Relaxed structures from a DFT study of an O vacancy in amorphous In-Ga oxide (In:Ga = 2:1)

They can include metastable forms and reference structures, such as a clean host or a free molecule. Learned potentials proposed many of the starting structures, and made any amorphous part.

A periodic cell (Ga24In48O107, charge +2), relaxed in r2SCAN:
179
Lattice="13.2038 0 0 0 13.2038 0 0 0 13.2038" pbc="T T T"
O 0.052 5.923 0.038
O 9.116 0.825 0.136
In 3.964 5.433 0.059
O 11.19 3.346 0.196
In 7.258 5.687 0.228
In 5.47 2.347 0.509
O 8.278 7.507 0.533
O 3.048 10.259 0.661
In 12.331 10.296 0.685
Ga 4.881 10.759 0.661
O 8.637 4.193 0.779
O 5.628 4.376 0.844
In 10.296 7.748 0.969
Ga 12.727 2.464 1.114
Ga 1.958 11.681 1.132
O 1.417 2.908 1.15
In 10.468 12.925 1.159
Ga 2.954 8.549 1.301
O 6.504 0.824 1.587
O 12.116 8.45 1.606
In 13.121 6.669 1.942
O 7.362 9.659 1.929
O 2.45 0.062 1.97
O 3.461 5.071 2.125
O 12.053 0.772 2.204
O 4.147 2.123 2.156
In 10.107 4.142 2.245
O 11.041 6.04 2.186
O 6.64 6.365 2.201
O 0.648 10.968 2.204
O 11.048 11.117 2.18
O 1.519 8.078 2.375
O 4.929 11.226 2.459
O 8.863 12.511 2.545
Ga 2.761 3.317 2.614
Ga 7.5 7.925 2.635
In 4.715 0.067 2.691
O 12.035 3.277 2.737
O 4.126 8.32 2.709
Ga 5.391 5.098 2.757
In 9.109 10.472 2.805
O 9.368 8.196 2.963
In 7.958 1.004 3.139
O 9.569 2.251 3.227
O 0.962 5.672 3.498
In 12.464 12.057 3.51
O 6.475 3.81 3.571
In 2.853 6.731 3.583
Ga 2.013 0.726 3.718
Ga 11.255 1.67 3.745
O 1.472 2.45 3.697
In 0.987 9.424 3.934
In 4.974 9.783 4.039
O 9.284 4.993 4.089
In 10.434 6.761 4.236
O 6.194 0.648 4.277
In 0.122 3.924 4.313
O 4.685 6.006 4.272
O 3.67 3.547 4.408
O 6.818 8.256 4.42
O 3.571 0.187 4.537
O 12.14 7.958 4.712
O 0.813 12.999 4.727
O 11.223 0.019 4.787
In 5.364 2.474 4.816
Ga 7.725 4.469 4.789
O 9.704 10.474 4.846
O 12.683 10.484 4.848
O 2.762 10.304 4.86
O 6.487 10.984 5.077
O 11.863 5.293 5.225
O 1.864 7.825 5.194
O 12.064 2.432 5.325
Ga 5.665 6.982 5.465
Ga 11.232 9.408 5.483
Ga 6.71 12.677 5.699
O 8.374 0.389 5.76
O 4.715 8.527 5.816
In 7.903 9.531 5.817
O 7.373 3.025 5.91
In 0.224 6.64 5.86
O 9.607 7.992 5.918
O 7.125 5.833 5.992
O 1.221 4.596 6.136
In 2.522 12.086 6.091
In 9.947 12.189 6.213
In 3.28 4.293 6.282
In 12.784 0.61 6.378
Ga 3.024 8.951 6.407
In 11.1 3.864 6.585
O 4.796 2.827 6.878
O 4.639 5.778 6.952
Ga 8.206 1.788 7.113
O 11.172 10.174 7.183
O 8.439 11.104 7.232
O 5.99 13.182 7.328
O 3.071 0.458 7.408
In 8.613 6.797 7.385
O 3.241 10.541 7.432
O 0.743 12.27 7.396
O 9.89 2.502 7.631
O 9.956 5.265 7.61
O 0.651 1.897 7.663
In 6.154 4.442 7.673
O 11.268 12.968 7.692
Ga 4.654 1.179 7.807
O 13.031 7.279 7.772
O 2.563 7.819 7.821
O 7.653 8.603 7.839
Ga 0.879 3.698 7.853
O 12.427 4.333 8.155
O 7.321 2.957 8.51
O 2.564 4.238 8.471
In 9.668 9.577 8.544
O 8.333 0.558 8.632
In 12.561 11.134 8.56
O 7.479 5.698 8.841
In 3.76 6.389 8.783
In 1.588 0.393 8.94
In 11.674 6.15 8.928
In 7.232 11.962 8.851
Ga 1.112 7.984 9.038
Ga 3.894 10.661 9.127
In 10.37 1.055 9.205
In 9.034 4.135 9.225
O 9.956 7.548 9.247
O 5.738 10.462 9.156
O 0.735 9.743 9.394
Ga 6.842 8.975 9.526
O 4.843 1.678 9.608
O 5.049 4.805 9.665
O 5.421 7.613 9.729
O 8.332 10.476 9.919
O 3.173 12.277 9.894
O 11.175 10.155 9.977
O 12.126 1.572 10.236
In 7.099 1.703 10.16
O 0.233 12.37 10.236
In 3.536 3.291 10.279
O 2.488 7.078 10.301
O 1.859 1.952 10.412
O 10.424 5.178 10.398
O 13.018 7.127 10.382
O 9.152 2.487 10.542
Ga 6.35 6.037 10.459
O 3.33 9.8 10.665
O 6.574 12.948 10.733
O 10.446 12.887 10.749
Ga 9.22 6.808 10.905
Ga 0.207 2.582 11.001
O 0.003 4.359 10.993
O 7.761 8.134 10.993
In 1.56 10.883 11.111
In 4.487 13.199 11.199
In 11.988 8.688 11.286
Ga 12.199 0.031 11.414
O 7.917 5.444 11.388
In 9.817 11.081 11.421
In 4.225 8.164 11.53
In 1.305 5.96 11.597
O 2.848 4.506 11.837
O 6.953 2.075 12.242
In 11.611 5.051 12.207
O 5.49 6.424 12.157
O 10.637 6.966 12.181
O 3.956 1.754 12.301
O 0.349 9.667 12.318
O 0.01 1.523 12.623
In 9.104 2.732 12.604
O 10.57 9.544 12.716
O 1.934 12.423 12.651
O 5.473 9.363 12.844
O 8.274 11.224 12.844
In 7.542 9.262 12.9
O 11.807 12.18 12.909
In 7.261 13.043 12.947
O 2.994 7.336 13.119
O 5.162 12.387 13.059
In 2.109 1.287 13.199

A periodic cell (Ga24In48O107, charge +2), relaxed in HSE06:
179
Lattice="13.2038 0 0 0 13.2038 0 0 0 13.2038" pbc="T T T"
In 2.107 1.268 0.038
O 0.059 5.923 0.017
In 3.966 5.431 0.054
O 9.1 0.82 0.153
O 11.196 3.354 0.187
In 7.26 5.688 0.23
In 5.455 2.338 0.502
O 8.281 7.511 0.532
O 3.052 10.266 0.695
In 12.32 10.295 0.68
Ga 4.875 10.775 0.665
O 8.653 4.2 0.764
O 5.628 4.368 0.831
In 10.295 7.733 0.962
Ga 12.727 2.469 1.112
Ga 1.943 11.676 1.14
O 1.418 2.887 1.182
In 10.472 12.926 1.155
Ga 2.959 8.551 1.313
O 6.484 0.813 1.576
O 12.114 8.433 1.565
In 13.125 6.666 1.918
O 7.402 9.663 1.929
O 2.435 0.053 1.985
O 4.142 2.103 2.147
O 3.474 5.06 2.124
O 12.033 0.773 2.209
In 10.108 4.146 2.242
O 11.049 6.037 2.183
O 6.624 6.385 2.182
O 0.632 10.965 2.203
O 11.046 11.117 2.172
O 1.514 8.079 2.378
O 4.945 11.24 2.465
O 8.88 12.507 2.55
Ga 2.781 3.308 2.633
Ga 7.511 7.929 2.632
In 4.708 0.073 2.725
O 12.025 3.27 2.735
O 4.101 8.337 2.741
Ga 5.389 5.113 2.754
In 9.126 10.472 2.813
O 9.376 8.185 2.959
In 7.951 0.997 3.08
O 9.552 2.247 3.212
O 0.959 5.66 3.464
In 12.454 12.049 3.511
O 6.487 3.851 3.583
In 2.834 6.729 3.586
Ga 2.002 0.722 3.731
Ga 11.236 1.666 3.744
O 1.497 2.46 3.729
In 1.007 9.428 3.936
In 4.985 9.789 4.04
O 9.287 5.007 4.076
In 10.434 6.761 4.234
O 6.207 0.674 4.277
In 0.116 3.922 4.3
O 4.67 6.021 4.263
O 3.714 3.532 4.422
O 6.816 8.272 4.411
O 3.547 0.142 4.541
O 12.11 7.939 4.748
O 0.788 13.003 4.727
O 11.216 0.011 4.785
In 5.429 2.512 4.841
Ga 7.737 4.498 4.801
O 12.676 10.458 4.815
O 2.744 10.299 4.888
O 9.703 10.472 4.851
O 6.485 10.991 5.087
O 11.874 5.279 5.231
O 1.848 7.815 5.192
O 12.044 2.431 5.319
Ga 5.661 6.989 5.448
Ga 11.229 9.41 5.485
Ga 6.712 12.688 5.7
O 8.37 0.395 5.794
O 4.716 8.532 5.807
In 7.902 9.534 5.821
O 7.394 3.049 5.918
In 0.216 6.633 5.865
O 9.578 7.99 5.919
O 7.118 5.852 5.993
O 1.233 4.586 6.118
In 2.521 12.083 6.11
In 9.937 12.197 6.212
In 3.287 4.278 6.282
In 12.772 0.605 6.373
Ga 3.031 8.961 6.408
In 11.116 3.861 6.6
O 4.815 2.825 6.885
O 4.634 5.763 6.954
Ga 8.217 1.8 7.127
O 11.182 10.163 7.187
O 8.445 11.103 7.224
O 5.989 13.188 7.33
O 3.075 0.451 7.425
In 8.613 6.796 7.392
O 3.256 10.547 7.442
O 0.737 12.27 7.398
O 9.955 5.261 7.606
O 0.633 1.885 7.651
O 9.897 2.511 7.656
In 6.146 4.448 7.697
O 11.258 12.971 7.679
Ga 4.655 1.182 7.816
Ga 0.879 3.683 7.827
O 13.049 7.247 7.782
O 2.573 7.834 7.82
O 7.66 8.604 7.841
O 12.44 4.34 8.15
O 2.562 4.214 8.445
O 7.323 2.963 8.516
In 9.677 9.57 8.532
O 8.335 0.566 8.645
In 12.573 11.117 8.559
O 7.483 5.69 8.842
In 3.778 6.423 8.773
In 7.237 11.969 8.843
In 1.584 0.393 8.934
In 11.673 6.148 8.931
Ga 1.116 7.977 9.038
Ga 3.905 10.664 9.139
In 10.369 1.039 9.214
In 9.044 4.133 9.222
O 9.951 7.543 9.237
O 5.749 10.471 9.167
O 0.736 9.735 9.397
Ga 6.856 8.988 9.525
O 4.832 1.705 9.613
O 5.037 4.828 9.656
O 5.426 7.623 9.745
O 8.348 10.487 9.886
O 3.18 12.275 9.911
O 11.18 10.139 9.965
In 7.102 1.713 10.162
In 3.51 3.308 10.245
O 0.239 12.362 10.228
O 12.108 1.556 10.264
O 2.47 7.057 10.281
O 1.847 1.968 10.37
O 10.421 5.183 10.392
O 13.003 7.127 10.385
Ga 6.342 6.041 10.462
O 9.14 2.5 10.557
O 3.328 9.789 10.666
O 10.451 12.858 10.743
O 6.562 12.968 10.71
Ga 9.217 6.822 10.904
Ga 0.205 2.566 11.006
O 13.198 4.342 11.002
O 7.776 8.171 10.996
In 1.565 10.885 11.111
In 4.488 0.013 11.194
In 12 8.695 11.284
Ga 12.198 0.006 11.409
O 7.907 5.48 11.391
In 9.805 11.058 11.397
In 4.237 8.174 11.549
In 1.296 5.934 11.571
O 2.862 4.515 11.822
O 6.943 2.057 12.245
In 11.61 5.054 12.199
O 5.485 6.422 12.158
O 10.63 6.959 12.18
O 3.934 1.726 12.325
O 0.337 9.694 12.309
O 0.033 1.532 12.631
In 9.101 2.717 12.615
O 10.58 9.549 12.694
O 1.92 12.415 12.665
O 8.255 11.218 12.8
In 7.535 9.264 12.912
O 5.472 9.365 12.869
O 11.814 12.193 12.923
In 7.253 13.037 12.925
O 5.178 12.371 13.024
O 3.025 7.344 13.131

A periodic cell (Ga24In48O107, charge +2), relaxed in r2SCAN:
179
Lattice="13.2038 0 0 0 13.2038 0 0 0 13.2038" pbc="T T T"
O 12.055 0.215 0.028
In 4.073 5.559 0.015
O 0.021 5.799 0.068
In 2.429 1.448 0.238
O 8.863 0.592 0.44
In 5.48 2.539 0.395
In 7.753 5.433 0.38
O 10.047 5.561 0.567
O 8.14 7.586 0.588
Ga 4.707 10.838 0.571
O 5.807 4.532 0.712
O 2.898 10.337 0.673
In 10.239 7.611 0.868
Ga 12.294 1.881 0.965
In 12.403 10.169 0.967
O 8.39 3.508 1.096
Ga 1.909 11.813 1.226
In 10.418 12.553 1.151
Ga 2.913 8.601 1.287
O 12.105 8.204 1.363
O 6.226 0.908 1.49
O 3.617 2.639 1.537
In 0.106 6.586 1.926
O 2.613 0.099 2.105
O 3.77 5.354 2.093
In 10.104 4.12 2.257
O 7.28 9.542 2.338
O 0.661 11.029 2.312
O 7.11 6.094 2.394
O 1.52 8.102 2.448
O 4.966 11.209 2.373
O 11.86 0.52 2.474
O 11.91 2.999 2.52
O 11.138 10.93 2.489
In 8.012 1.075 2.649
O 4.201 8.369 2.598
Ga 7.713 7.766 2.726
O 8.866 12.399 2.66
Ga 2.752 3.807 2.776
Ga 5.585 5.123 2.751
In 4.799 13.197 2.768
O 11.723 5.636 2.865
O 9.573 8.047 2.927
In 9.133 10.39 2.978
O 1.364 2.594 3.24
O 1.429 5.298 3.18
O 9.47 2.252 3.441
O 6.476 3.708 3.588
In 3.074 6.833 3.601
In 12.522 12.09 3.691
Ga 2.104 1.022 3.763
In 5.485 9.649 3.761
Ga 11.136 1.61 3.854
In 13.065 4.071 4.007
O 6.421 0.626 4.136
O 9.36 4.976 4.129
In 0.917 9.326 4.102
O 4.883 6.029 4.278
O 3.804 0.763 4.445
O 3.705 3.584 4.37
In 10.626 6.701 4.356
O 7.032 8.104 4.557
In 5.389 2.366 4.825
Ga 7.795 4.358 4.779
O 12.345 8.013 4.816
O 0.986 13.19 4.806
O 11.305 0.026 5.047
O 2.555 10.312 5.002
O 9.761 10.408 4.985
O 12.745 10.554 5.049
O 6.656 10.976 5.027
O 12.088 2.546 5.25
O 1.963 7.682 5.189
O 11.966 5.356 5.486
Ga 5.775 6.963 5.563
O 4.764 8.559 5.64
Ga 11.309 9.395 5.607
Ga 6.871 12.713 5.583
O 8.49 0.337 5.915
O 7.394 2.968 5.949
In 7.97 9.516 5.885
O 9.786 7.922 5.988
O 1.302 4.63 6.126
O 7.225 5.728 6.064
In 0.361 6.624 6.091
In 3.353 4.367 6.236
In 2.33 12.032 6.201
Ga 3.118 8.993 6.362
In 10.019 12.172 6.375
In 12.751 0.74 6.46
In 11.171 3.874 6.735
O 4.811 2.866 6.844
O 4.71 5.836 6.951
Ga 8.327 1.816 7.119
O 5.995 13.188 7.195
O 11.195 10.211 7.278
O 8.482 11.071 7.32
O 3.043 0.453 7.37
In 8.708 6.744 7.41
O 10.082 2.318 7.527
O 3.188 10.546 7.482
O 0.682 12.36 7.507
Ga 4.653 1.175 7.696
O 0.637 1.99 7.705
In 6.221 4.467 7.707
O 2.551 7.882 7.796
O 7.61 8.545 7.767
Ga 0.962 3.785 7.854
O 9.974 5.164 7.905
O 13.027 7.362 7.909
O 11.3 12.985 7.91
O 12.535 4.432 8.238
O 2.64 4.32 8.478
O 7.484 3.087 8.565
In 9.639 9.603 8.57
O 8.329 0.603 8.689
In 12.503 11.237 8.654
In 3.748 6.399 8.759
In 7.181 12.007 8.773
O 7.445 5.839 8.912
In 1.567 0.506 8.969
In 11.727 6.167 9.1
Ga 1.144 8.058 9.096
O 5.665 10.532 9.078
Ga 3.833 10.718 9.149
O 9.939 7.602 9.167
In 10.387 1.166 9.309
Ga 6.711 8.999 9.374
O 4.867 1.708 9.488
In 8.916 4.396 9.639
O 5.281 7.721 9.617
O 0.573 9.758 9.601
O 5.083 4.866 9.695
O 8.198 10.435 9.893
O 3.064 12.339 9.907
O 11.046 10.326 10.034
In 7.098 1.729 10.088
In 3.593 3.367 10.301
O 2.443 7.096 10.278
O 0.156 12.422 10.344
O 1.884 2.052 10.381
O 12.171 1.667 10.502
Ga 6.36 6.24 10.507
O 13.021 7.208 10.511
O 9.206 2.562 10.593
O 10.455 5.522 10.713
O 3.229 9.898 10.686
O 6.518 12.945 10.652
Ga 9.251 7.103 10.909
O 7.551 8.069 10.863
O 10.29 12.981 10.918
O 13.129 4.411 10.993
In 4.457 0.124 11.062
Ga 0.338 2.668 11.213
In 12.168 8.975 11.171
In 1.579 11.089 11.249
Ga 12.062 0.055 11.428
O 7.944 5.524 11.44
In 9.556 11.093 11.397
In 4.048 8.193 11.46
In 1.257 5.966 11.625
O 2.855 4.572 11.886
O 10.33 8.171 11.997
O 4.048 1.891 12.123
O 5.393 6.655 12.068
O 6.959 1.963 12.173
In 11.567 4.845 12.411
O 0.319 9.91 12.447
In 9.097 2.404 12.674
In 7.253 9.096 12.78
O 7.926 11.05 12.761
O 1.895 12.641 12.783
In 7.059 12.959 12.845
O 5.244 9.364 12.876
O 4.981 12.428 12.931
O 0.607 2.346 13.105
O 2.844 7.378 13.112
O 10.76 10.881 13.06
O 11.066 2.951 13.174

A periodic cell (Ga24In48O107, charge +2), relaxed in HSE06:
179
Lattice="13.2038 0 0 0 13.2038 0 0 0 13.2038" pbc="T T T"
O 12.021 0.235 0.015
In 4.079 5.568 0.016
O 0.022 5.821 0.051
In 2.423 1.44 0.242
O 8.856 0.595 0.426
In 5.467 2.539 0.39
In 7.746 5.457 0.374
O 10.062 5.575 0.571
O 8.149 7.615 0.575
Ga 4.716 10.844 0.578
O 5.803 4.526 0.693
O 2.912 10.344 0.705
Ga 12.275 1.889 0.941
In 10.237 7.614 0.862
In 12.389 10.165 0.959
O 8.403 3.55 1.065
In 10.411 12.556 1.145
Ga 1.905 11.813 1.229
Ga 2.912 8.609 1.312
O 12.096 8.206 1.363
O 6.219 0.929 1.505
O 3.592 2.656 1.517
In 0.1 6.585 1.912
O 2.617 0.096 2.105
O 3.779 5.362 2.093
In 10.096 4.122 2.248
O 0.635 11.041 2.284
O 7.076 6.131 2.356
O 7.302 9.546 2.388
O 4.987 11.216 2.379
O 11.855 0.507 2.472
O 11.895 2.991 2.499
O 1.508 8.097 2.46
O 11.123 10.93 2.474
O 4.179 8.391 2.639
O 8.859 12.385 2.633
In 8.005 1.042 2.66
Ga 7.728 7.769 2.747
Ga 2.752 3.807 2.783
Ga 5.581 5.142 2.759
In 4.809 13.196 2.77
O 11.739 5.626 2.869
O 9.582 8.024 2.927
In 9.144 10.392 2.992
O 1.425 5.284 3.161
O 1.371 2.592 3.268
O 9.467 2.229 3.403
O 6.472 3.74 3.608
In 3.066 6.825 3.603
In 12.514 12.075 3.679
Ga 2.106 1.011 3.765
Ga 11.13 1.596 3.842
In 5.504 9.649 3.765
In 13.053 4.057 3.979
O 6.424 0.629 4.149
O 9.345 4.983 4.104
In 0.898 9.283 4.135
O 4.878 6.052 4.277
O 3.822 0.798 4.41
O 3.718 3.608 4.373
In 10.636 6.682 4.354
O 7.037 8.104 4.578
In 5.393 2.379 4.815
Ga 7.797 4.368 4.795
O 12.34 7.988 4.846
O 0.999 13.171 4.813
O 11.312 0.01 5.046
O 9.743 10.395 4.996
O 12.71 10.524 5.01
O 2.498 10.288 5.055
O 6.641 10.979 5.05
O 12.072 2.536 5.236
O 1.957 7.647 5.192
O 11.976 5.323 5.477
Ga 5.771 6.966 5.568
Ga 11.289 9.372 5.619
Ga 6.866 12.717 5.599
O 4.769 8.565 5.653
O 8.491 0.328 5.932
O 7.41 2.968 5.949
In 7.956 9.527 5.897
O 9.796 7.9 5.984
O 1.325 4.627 6.145
O 7.223 5.73 6.079
In 0.36 6.593 6.092
In 3.363 4.361 6.244
In 2.306 12.007 6.237
Ga 3.127 8.991 6.38
In 10.02 12.168 6.377
In 12.752 0.73 6.45
In 11.191 3.863 6.747
O 4.818 2.858 6.833
O 4.708 5.824 6.96
Ga 8.333 1.821 7.121
O 5.995 13.189 7.208
O 11.194 10.204 7.284
O 8.487 11.073 7.325
O 3.048 0.433 7.376
In 8.72 6.745 7.415
O 10.08 2.331 7.544
O 3.209 10.546 7.5
O 0.67 12.359 7.523
Ga 4.652 1.175 7.699
O 0.64 1.977 7.687
In 6.22 4.477 7.724
O 2.562 7.882 7.806
O 7.625 8.548 7.767
Ga 0.972 3.771 7.851
O 9.985 5.164 7.902
O 13.047 7.323 7.909
O 11.296 12.985 7.899
O 12.547 4.424 8.239
O 2.644 4.309 8.483
O 7.476 3.098 8.573
In 9.645 9.604 8.576
O 8.323 0.617 8.693
In 12.495 11.236 8.663
In 3.755 6.407 8.766
In 7.194 12.012 8.78
O 7.458 5.838 8.917
In 1.573 0.507 8.966
In 11.732 6.158 9.098
Ga 1.145 8.051 9.093
O 5.679 10.539 9.095
O 9.942 7.603 9.162
Ga 3.846 10.727 9.167
In 10.381 1.164 9.306
Ga 6.714 9 9.364
O 4.859 1.723 9.489
In 8.924 4.397 9.632
O 5.285 7.726 9.619
O 0.567 9.75 9.591
O 5.082 4.878 9.69
O 8.221 10.452 9.886
O 3.078 12.347 9.921
O 11.054 10.314 10.036
In 7.097 1.74 10.089
In 3.584 3.374 10.294
O 2.443 7.095 10.281
O 0.16 12.419 10.346
O 1.873 2.064 10.359
O 12.168 1.66 10.489
Ga 6.36 6.249 10.505
O 13.022 7.202 10.502
O 9.191 2.571 10.598
O 6.513 12.963 10.641
O 10.457 5.517 10.703
O 3.225 9.903 10.695
O 7.559 8.091 10.85
Ga 9.256 7.104 10.903
O 10.3 12.969 10.888
O 13.127 4.404 11.01
In 4.465 0.135 11.067
Ga 0.329 2.66 11.206
In 12.175 8.963 11.159
In 1.573 11.089 11.249
Ga 12.058 0.054 11.419
O 7.951 5.559 11.442
In 9.569 11.097 11.392
In 4.044 8.201 11.472
In 1.255 5.951 11.609
O 2.873 4.592 11.874
O 10.35 8.155 11.99
O 4.034 1.88 12.129
O 5.383 6.661 12.056
O 6.946 1.957 12.171
In 11.564 4.86 12.409
O 0.297 9.923 12.433
In 9.087 2.411 12.675
In 7.257 9.103 12.749
O 7.925 11.052 12.731
O 1.898 12.634 12.787
In 7.066 12.962 12.83
O 5.257 9.374 12.878
O 5.008 12.423 12.924
O 0.604 2.321 13.091
O 11.059 2.965 13.149
O 2.873 7.395 13.132
O 10.758 10.899 13.057

A periodic cell (Ga24In48O107, charge +2), relaxed in r2SCAN:
179
Lattice="13.2038 0 0 0 13.2038 0 0 0 13.2038" pbc="T T T"
O 12.07 0.268 0.024
In 4.054 5.543 0.026
O 0.023 5.785 0.086
In 2.412 1.466 0.231
O 8.874 0.594 0.438
In 5.473 2.518 0.39
In 7.72 5.388 0.359
O 10.027 5.552 0.578
O 8.163 7.536 0.55
Ga 4.725 10.831 0.574
O 2.917 10.34 0.675
O 5.769 4.503 0.762
In 10.244 7.597 0.874
Ga 12.292 1.919 0.951
In 12.416 10.161 0.957
O 8.377 3.477 1.126
In 10.44 12.575 1.148
Ga 1.92 11.815 1.221
Ga 2.906 8.6 1.283
O 12.108 8.198 1.361
O 6.223 0.899 1.498
O 3.599 2.643 1.531
In 0.106 6.581 1.942
O 2.621 0.099 2.104
O 3.742 5.36 2.104
In 10.088 4.113 2.27
O 7.288 9.512 2.295
O 0.666 11.031 2.299
O 7.097 6.085 2.374
O 4.989 11.201 2.374
O 11.861 0.522 2.476
O 11.904 3.003 2.515
O 1.52 8.102 2.45
O 11.128 10.921 2.465
In 8.012 1.086 2.642
O 4.199 8.368 2.592
Ga 5.577 5.106 2.745
Ga 7.719 7.741 2.727
O 8.866 12.405 2.65
Ga 2.742 3.807 2.782
In 4.8 13.188 2.775
O 11.715 5.634 2.875
O 9.573 8.039 2.923
In 9.12 10.397 2.967
O 1.356 2.591 3.241
O 1.414 5.301 3.202
O 9.468 2.249 3.462
O 6.472 3.701 3.6
In 3.077 6.834 3.609
In 12.523 12.09 3.672
Ga 2.103 1.02 3.757
In 5.493 9.635 3.754
Ga 11.136 1.606 3.857
In 13.057 4.066 4.02
O 6.419 0.618 4.141
O 9.349 4.979 4.131
In 0.936 9.33 4.102
O 4.887 6.022 4.275
O 3.7 3.572 4.374
In 10.62 6.697 4.363
O 3.797 0.745 4.454
O 7.036 8.094 4.542
In 5.386 2.356 4.831
Ga 7.792 4.348 4.785
O 12.347 8.005 4.818
O 0.988 13.185 4.801
O 11.31 0.018 5.04
O 2.57 10.32 5.002
O 9.758 10.402 4.973
O 12.75 10.55 5.019
O 6.678 10.96 5.015
O 1.968 7.687 5.197
O 12.082 2.546 5.251
O 11.944 5.353 5.509
Ga 5.782 6.95 5.562
O 4.777 8.553 5.631
Ga 11.316 9.402 5.58
Ga 6.871 12.699 5.583
O 8.485 0.328 5.915
In 7.979 9.493 5.882
O 7.393 2.963 5.959
O 9.779 7.916 5.988
O 1.296 4.623 6.112
O 7.238 5.725 6.072
In 0.359 6.617 6.082
In 3.356 4.36 6.243
In 2.356 12.051 6.194
Ga 3.141 9.009 6.362
In 10.023 12.179 6.365
In 12.757 0.736 6.451
O 4.817 2.86 6.849
In 11.154 3.869 6.756
O 4.721 5.832 6.947
Ga 8.323 1.807 7.126
O 11.223 10.234 7.242
O 5.992 13.161 7.199
O 8.49 11.066 7.321
O 3.053 0.462 7.379
In 8.731 6.722 7.427
O 10.086 2.289 7.503
O 3.224 10.568 7.473
O 0.702 12.362 7.501
Ga 4.669 1.168 7.704
O 0.65 1.98 7.687
In 6.234 4.46 7.711
Ga 0.966 3.774 7.837
O 2.598 7.911 7.808
O 7.634 8.524 7.771
O 13.079 7.301 7.933
O 11.31 12.984 7.901
O 9.988 5.151 7.99
O 12.535 4.393 8.253
O 2.638 4.317 8.458
In 9.665 9.642 8.525
O 7.488 3.076 8.573
In 12.522 11.251 8.64
O 8.328 0.583 8.688
In 3.771 6.406 8.759
In 7.184 11.978 8.785
O 7.444 5.847 8.929
In 1.574 0.512 8.97
In 11.757 6.122 9.135
O 10.044 7.663 9.105
Ga 1.175 8.053 9.088
O 5.689 10.487 9.082
Ga 3.86 10.708 9.147
In 10.389 1.163 9.304
Ga 6.745 8.944 9.389
O 4.877 1.7 9.496
O 0.588 9.752 9.589
In 8.856 4.414 9.734
O 5.056 4.857 9.678
O 5.315 7.699 9.662
O 8.206 10.359 9.91
O 3.082 12.335 9.911
O 11.067 10.345 10.001
In 7.111 1.717 10.095
In 3.585 3.364 10.294
O 2.44 7.087 10.272
O 0.169 12.419 10.349
O 1.861 2.081 10.368
O 12.174 1.657 10.489
O 13.002 7.209 10.539
O 9.227 2.541 10.592
Ga 6.355 6.137 10.56
O 6.531 12.917 10.647
O 3.238 9.885 10.675
O 10.35 5.644 10.792
Ga 9.405 7.319 10.838
O 7.627 7.938 10.894
O 10.293 12.967 10.901
O 13.063 4.441 10.983
In 4.477 0.121 11.069
In 12.242 9.036 11.145
Ga 0.309 2.693 11.198
In 1.616 11.109 11.249
Ga 12.059 0.047 11.431
In 9.588 11.068 11.396
O 7.667 5.081 11.474
In 4.058 8.184 11.465
In 1.245 5.975 11.633
O 2.836 4.574 11.878
O 10.38 8.334 12.025
O 4.037 1.889 12.117
O 5.386 6.647 12.101
O 6.95 1.905 12.181
In 11.545 4.869 12.436
O 0.386 9.91 12.46
In 9.072 2.415 12.671
In 7.271 9.075 12.812
O 7.975 11.023 12.774
O 1.911 12.654 12.783
In 7.085 12.935 12.848
O 5.269 9.372 12.853
O 5.007 12.417 12.931
O 10.877 10.985 13
O 0.604 2.393 13.089
O 2.835 7.378 13.108
O 11.047 2.971 13.166
